Relaxed crystal structures

KCeGeSe4 (P21), relaxed in r2SCAN:
{"group": "P2_1", "cell": {"a": 6.927, "b": 7.104, "c": 9.022, "beta": 107.57}, "sites": [["K", "2a", 0.2463, 0, 0.4381], ["Ce", "2a", 0.2668, 0.0111, 0.9443], ["Ge", "2a", 0.2806, 0.4735, 0.1804], ["Se", "2a", 0.0764, 0.417, 0.9229], ["Se", "2a", 0.0823, 0.4704, 0.3477], ["Se", "2a", 0.472, 0.7337, 0.7689], ["Se", "2a", 0.4829, 0.7466, 0.2146]]}

K4Au7Ge2 (R-3m), relaxed in r2SCAN:
{"group": "R-3m", "cell": {"a": 6.512, "c": 28.006}, "sites": [["Au", "3a", 0, 0, 0], ["Au", "18h", 0.1426, 0.8574, 0.0805], ["Ge", "6c", 0, 0, 0.455], ["K", "6c", 0, 0, 0.3171], ["K", "6c", 0, 0, 0.1895]]}

K3AuGe4 (Pmmn), relaxed in r2SCAN:
{"group": "Pmmn", "origin": 1, "cell": {"a": 6.686, "b": 11.925, "c": 6.102}, "sites": [["Au", "2a", 0, 0, 0.1883], ["Ge", "4f", 0.2039, 0, 0.5558], ["Ge", "4e", 0, 0.1153, 0.8258], ["K", "2b", 0, 0.5, 0.9239], ["K", "4e", 0, 0.264, 0.3323]]}

KPt4Ge2 (Cmmm), relaxed in r2SCAN:
{"group": "Cmmm", "cell": {"a": 4.118, "b": 15.342, "c": 4.053}, "sites": [["K", "2a", 0, 0, 0], ["Ge", "4j", 0, 0.4054, 0.5], ["Pt", "4i", 0, 0.3161, 0], ["Pt", "4j", 0, 0.1821, 0.5]]}

KIr4Ge2 (Cmmm), relaxed in r2SCAN:
{"group": "Cmmm", "cell": {"a": 4.016, "b": 15.257, "c": 3.94}, "sites": [["K", "2a", 0, 0, 0], ["Ge", "4j", 0, 0.4078, 0.5], ["Ir", "4i", 0, 0.3085, 0], ["Ir", "4j", 0, 0.1868, 0.5]]}

KPt3Ge2 (Cmcm), relaxed in r2SCAN:
{"group": "Cmcm", "cell": {"a": 3.921, "b": 32.114, "c": 4.016}, "sites": [["K", "4c", 0, 0.3628, 0.25], ["Ge", "4c", 0, 0.0786, 0.25], ["Ge", "4c", 0, 0.2025, 0.25], ["Pt", "4c", 0, 0.5308, 0.25], ["Pt", "4c", 0, 0.9658, 0.25], ["Pt", "4c", 0, 0.7507, 0.25]]}

KPt4Ge2 (Cmmm), no spin, relaxed in r2SCAN:
{"group": "Cmmm", "cell": {"a": 4.018, "b": 17.917, "c": 3.881}, "sites": [["K", "2a", 0, 0, 0], ["Ge", "4j", 0, 0.3917, 0.5], ["Pt", "4i", 0, 0.3052, 0], ["Pt", "4j", 0, 0.1878, 0.5]]}

KIr4Ge2 (Cmmm), no spin, relaxed in r2SCAN:
{"group": "Cmmm", "cell": {"a": 3.896, "b": 18.029, "c": 3.84}, "sites": [["K", "2a", 0, 0, 0], ["Ge", "4j", 0, 0.3914, 0.5], ["Ir", "4i", 0, 0.2991, 0], ["Ir", "4j", 0, 0.1951, 0.5]]}

KPt4Ge2 (I41/amd), relaxed in r2SCAN:
{"group": "I4_1/amd", "origin": 1, "cell": {"a": 4.093, "c": 30.537}, "sites": [["K", "4a", 0, 0, 0], ["Ge", "8e", 0, 0, 0.4527], ["Pt", "8e", 0, 0, 0.1584], ["Pt", "8e", 0, 0, 0.3412]]}

K3Pt10Ge6 (Immm), relaxed in r2SCAN:
{"group": "Immm", "cell": {"a": 4.023, "b": 3.916, "c": 49.649}, "sites": [["K", "2a", 0, 0, 0], ["K", "4j", 0.5, 0, 0.1772], ["Ge", "4i", 0, 0, 0.4622], ["Ge", "4j", 0.5, 0, 0.3608], ["Ge", "4j", 0.5, 0, 0.2807], ["Pt", "4j", 0.5, 0, 0.0686], ["Pt", "4j", 0.5, 0, 0.4337], ["Pt", "4i", 0, 0, 0.1084], ["Pt", "4i", 0, 0, 0.3893], ["Pt", "4i", 0, 0, 0.2504]]}

KPt4Ge2 (R-3m), no spin, relaxed in r2SCAN:
{"group": "R-3m", "cell": {"a": 4.279, "c": 26.673}, "sites": [["K", "3a", 0, 0, 0], ["Ge", "6c", 0, 0, 0.2335], ["Pt", "6c", 0, 0, 0.1401], ["Pt", "6c", 0, 0, 0.4285]]}

K2Pt4Ge2F (R-3m), relaxed in r2SCAN:
{"group": "R-3m", "cell": {"a": 4.254, "c": 34.936}, "sites": [["F", "3a", 0, 0, 0], ["K", "6c", 0, 0, 0.2943], ["Ge", "6c", 0, 0, 0.1154], ["Pt", "6c", 0, 0, 0.187], ["Pt", "6c", 0, 0, 0.4448]]}
